Relaxed structures from a DFT study of these cases:
- W in place of one Mo atom 0.6 Å below the Si-terminated Mo3Si(110) surface
- W in place of one Mo atom 1.5 Å below the Si-terminated Mo3Si(110) surface
- W in place of one Mo atom 2.4 Å below the Si-terminated Mo3Si(110) surface
- W in place of one Mo atom 4.1 Å below the Si-terminated Mo3Si(110) surface

They can include metastable forms, forms that only their symmetry keeps from distorting, and reference structures, such as a clean host or a free molecule. Many lattices were held, and may come from another functional. Learned potentials proposed many of the starting structures, and made any amorphous part.

A slab (35 Mo, 16 Si and 1 W atoms), relaxed in rev-vdW-DF2 with the first 16 atoms held:
52
Lattice="8.4742 0 0 -2.8247 7.9895 0 0 0 23.9" pbc="T T F"
Si 0 0 5.5
Si 4.237 0 5.5
Si -1.412 3.995 5.5
Si 2.825 3.995 5.5
Mo 6.356 1.498 6.365
Mo 0.706 2.497 6.365
Mo 0.706 5.493 6.365
Mo 3.531 6.491 6.365
Mo 2.119 0 7.23
Mo 3.531 1.997 7.23
Mo 4.943 3.995 7.23
Mo -2.119 5.992 7.23
Mo 7.768 0.499 8.095
Mo -0.706 3.495 8.095
Mo 2.119 4.494 8.095
Mo 2.119 7.49 8.095
Si 1.411 1.998 8.932
Si 5.651 1.996 8.932
Si 0.002 5.991 8.933
Si 4.236 5.993 8.932
Mo 3.511 0.512 9.832
Mo 3.549 3.483 9.83
Mo 6.337 4.508 9.832
Mo -2.098 7.476 9.831
Mo -0.705 1.998 10.666
Mo 0.707 3.994 10.668
Mo 2.119 5.992 10.668
Mo 3.531 7.988 10.666
Mo 4.945 2.496 11.547
Mo 2.116 1.501 11.553
Mo 4.94 5.494 11.553
Mo -0.702 6.488 11.554
Si -1.412 3.996 12.418
Si 2.829 3.992 12.417
Si -2.824 7.989 12.413
Si 1.412 7.988 12.418
Mo 6.431 1.444 13.258
Mo 0.627 2.553 13.274
Mo 0.789 5.433 13.273
Mo 3.45 6.547 13.274
Mo 2.116 0.003 14.119
Mo 3.535 1.995 14.116
Mo 4.947 3.992 14.116
Mo 6.352 5.993 14.119
W 7.842 0.447 15.067
Mo -0.767 3.534 15.088
Mo 2.185 4.447 15.083
Mo 2.063 7.535 15.088
Si 5.723 1.946 15.65
Si 0.063 5.948 15.646
Si 1.353 2.034 15.657
Si 4.183 6.036 15.657

A slab (35 Mo, 16 Si and 1 W atoms), relaxed in rev-vdW-DF2 with the first 16 atoms held:
52
Lattice="8.4742 0 0 -2.8247 7.9895 0 0 0 23.9" pbc="T T F"
Si 0 0 5.5
Si 4.237 0 5.5
Si -1.412 3.995 5.5
Si 2.825 3.995 5.5
Mo 6.356 1.498 6.365
Mo 0.706 2.497 6.365
Mo 0.706 5.493 6.365
Mo 3.531 6.491 6.365
Mo 2.119 0 7.23
Mo 3.531 1.997 7.23
Mo 4.943 3.995 7.23
Mo -2.119 5.992 7.23
Mo 7.768 0.499 8.095
Mo -0.706 3.495 8.095
Mo 2.119 4.494 8.095
Mo 2.119 7.49 8.095
Si 1.41 1.998 8.932
Si 5.65 1.996 8.932
Si 0.002 5.991 8.932
Si 4.236 5.993 8.932
Mo 3.511 0.513 9.832
Mo 3.55 3.482 9.831
Mo 6.336 4.507 9.831
Mo -2.099 7.477 9.832
Mo 6.356 0 10.666
Mo 7.766 1.998 10.667
Mo 0.706 3.995 10.666
Mo 2.121 5.991 10.667
Mo 2.113 1.501 11.552
Mo 4.946 2.496 11.554
Mo 4.94 5.493 11.554
Mo -0.701 6.488 11.552
Si 0 -0.001 12.414
Si 4.237 0 12.414
Si -1.414 3.999 12.417
Si 2.826 3.99 12.417
Mo 6.438 1.44 13.271
Mo 0.623 2.555 13.272
Mo 0.789 5.434 13.271
Mo 3.448 6.549 13.271
Mo 2.118 0 14.116
Mo 3.521 1.982 14.114
W 4.943 3.995 14.114
Mo -2.109 6.007 14.114
Mo 7.829 0.458 15.083
Mo -0.781 3.547 15.078
Mo 2.194 4.443 15.078
Mo 2.058 7.532 15.083
Si 1.345 2.043 15.648
Si 5.699 1.962 15.643
Si 0.067 5.948 15.648
Si 4.188 6.028 15.643

A slab (35 Mo, 16 Si and 1 W atoms), relaxed in rev-vdW-DF2 with the first 16 atoms held:
52
Lattice="8.4742 0 0 -2.8247 7.9895 0 0 0 23.9" pbc="T T F"
Si 0 0 5.5
Si 4.237 0 5.5
Si -1.412 3.995 5.5
Si 2.825 3.995 5.5
Mo 6.356 1.498 6.365
Mo 0.706 2.497 6.365
Mo 0.706 5.493 6.365
Mo 3.531 6.491 6.365
Mo 2.119 0 7.23
Mo 3.531 1.997 7.23
Mo 4.943 3.995 7.23
Mo -2.119 5.992 7.23
Mo 7.768 0.499 8.095
Mo -0.706 3.495 8.095
Mo 2.119 4.494 8.095
Mo 2.119 7.49 8.095
Si 1.41 1.998 8.932
Si 5.653 1.995 8.933
Si 0.002 5.991 8.932
Si 4.236 5.994 8.932
Mo 3.512 0.512 9.831
Mo 3.549 3.483 9.826
Mo 6.337 4.507 9.831
Mo -2.1 7.477 9.834
Mo -0.705 1.996 10.672
Mo 0.708 3.994 10.667
Mo 2.12 5.99 10.667
Mo 3.532 7.988 10.672
Mo 4.943 2.496 11.546
Mo 2.116 1.5 11.553
Mo 4.94 5.494 11.553
Mo -0.699 6.486 11.553
Si 4.237 0.003 12.414
Si 2.829 3.991 12.417
Si 7.059 3.993 12.414
Si -2.818 7.984 12.42
W 6.443 1.435 13.281
Mo 0.625 2.552 13.271
Mo 0.791 5.432 13.272
Mo 3.451 6.549 13.271
Mo 3.537 1.993 14.115
Mo 4.949 3.989 14.114
Mo -2.116 5.989 14.117
Mo -0.703 7.987 14.117
Mo 7.846 0.444 15.104
Mo -0.773 3.54 15.08
Mo 2.187 4.446 15.082
Mo 2.054 7.538 15.08
Si 1.355 2.042 15.646
Si 0.063 5.947 15.646
Si 4.176 6.031 15.646
Si 5.714 1.951 15.664

A slab (35 Mo, 16 Si and 1 W atoms), relaxed in rev-vdW-DF2 with the first 16 atoms held:
52
Lattice="8.4742 0 0 -2.8247 7.9895 0 0 0 23.9" pbc="T T F"
Si 0 0 5.5
Si 4.237 0 5.5
Si -1.412 3.995 5.5
Si 2.825 3.995 5.5
Mo 6.356 1.498 6.365
Mo 0.706 2.497 6.365
Mo 0.706 5.493 6.365
Mo 3.531 6.491 6.365
Mo 2.119 0 7.23
Mo 3.531 1.997 7.23
Mo 4.943 3.995 7.23
Mo -2.119 5.992 7.23
Mo 7.768 0.499 8.095
Mo -0.706 3.495 8.095
Mo 2.119 4.494 8.095
Mo 2.119 7.49 8.095
Si 1.411 1.996 8.933
Si 5.65 1.997 8.935
Si 0.003 5.99 8.932
Si 4.238 5.994 8.933
Mo 3.517 0.513 9.835
Mo 3.544 3.486 9.824
Mo 6.338 4.502 9.835
Mo -2.097 7.475 9.834
Mo -0.705 1.997 10.67
Mo 0.709 3.993 10.668
Mo 2.121 5.99 10.668
Mo 3.532 7.989 10.67
Mo 2.12 1.5 11.556
W 4.955 2.488 11.56
Mo 4.942 5.491 11.556
Mo -0.697 6.485 11.554
Si -1.407 3.989 12.42
Si 2.832 3.989 12.414
Si -2.816 7.984 12.417
Si 1.419 7.987 12.42
Mo 6.456 1.427 13.287
Mo 0.631 2.55 13.276
Mo 0.796 5.43 13.273
Mo 3.456 6.545 13.276
Mo 3.539 1.991 14.113
Mo 4.952 3.989 14.113
Mo -2.11 5.988 14.118
Mo -0.699 7.984 14.118
Mo 7.851 0.442 15.094
Mo -0.764 3.538 15.086
Mo 2.194 4.442 15.083
Mo 2.061 7.533 15.086
Si 0.07 5.943 15.649
Si 5.719 1.949 15.653
Si 1.361 2.037 15.651
Si 4.184 6.028 15.651
